Relaxed crystal structures

Ni6MnO7 (R-3m), relaxed in r2SCAN+U:
{"group": "R-3m", "cell": {"a": 2.984, "c": 51.085}, "sites": [["Mn", "3a", 0, 0, 0], ["Ni", "6c", 0, 0, 0.1432], ["Ni", "6c", 0, 0, 0.284], ["Ni", "6c", 0, 0, 0.4296], ["O", "6c", 0, 0, 0.0728], ["O", "6c", 0, 0, 0.2136], ["O", "6c", 0, 0, 0.3592], ["O", "3b", 0, 0, 0.5]]}

Sr3MnTc2O8 (Pmc21), relaxed in r2SCAN+U:
{"group": "Pmc2_1", "cell": {"a": 11.876, "b": 5.667, "c": 5.578}, "sites": [["Sr", "2a", 0, 0.7508, 0.5], ["Sr", "4c", 0.3162, 0.7635, 0.4935], ["Tc", "4c", 0.1678, 0.7484, -0.0012], ["Mn", "2b", 0.5, 0.6884, 0.9577], ["O", "2a", 0, 0.7043, 0.9975], ["O", "4c", 0.151, 0.9999, 0.249], ["O", "4c", 0.1806, 0.5024, 0.7464], ["O", "4c", 0.3364, 0.7934, 0.0067], ["O", "2b", 0.5, 0.6396, 0.5991]]}

Ni6MnO7 (R-3m), relaxed in r2SCAN+U:
{"group": "R-3m", "cell": {"a": 2.983, "c": 102.285}, "sites": [["Mn", "6c", 0, 0, 0.3202], ["Ni", "6c", 0, 0, 0.0377], ["Ni", "6c", 0, 0, 0.1081], ["Ni", "6c", 0, 0, 0.1784], ["Ni", "6c", 0, 0, 0.2487], ["Ni", "6c", 0, 0, 0.3945], ["Ni", "6c", 0, 0, 0.4648], ["O", "3a", 0, 0, 0], ["O", "6c", 0, 0, 0.0729], ["O", "6c", 0, 0, 0.1432], ["O", "6c", 0, 0, 0.2135], ["O", "6c", 0, 0, 0.2839], ["O", "6c", 0, 0, 0.3594], ["O", "6c", 0, 0, 0.4297], ["O", "3b", 0, 0, 0.5]]}

Ni6MnO7 (R-3), relaxed in r2SCAN+U:
{"group": "R-3", "cell": {"a": 7.891, "c": 7.308}, "sites": [["Mn", "3a", 0, 0, 0], ["Ni", "18f", 0.4293, 0.1436, -0.0009], ["O", "3b", 0, 0, 0.5], ["O", "18f", 0.7568, 0.8044, 0.1712]]}

Ni6MnO7 (C2/m), relaxed in r2SCAN+U:
{"group": "C2/m", "cell": {"a": 9.89, "b": 2.981, "c": 8.953, "beta": 95.74}, "sites": [["Mn", "2a", 0, 0, 0], ["Ni", "4i", 0.2868, 0, 0.1459], ["Ni", "4i", 0.5728, 0, 0.2891], ["Ni", "4i", 0.8573, 0, 0.4297], ["O", "4i", 0.9289, 0, 0.2208], ["O", "4i", 0.2142, 0, 0.3584], ["O", "4i", 0.6497, 0, 0.0761], ["O", "2d", 0, 0.5, 0.5]]}
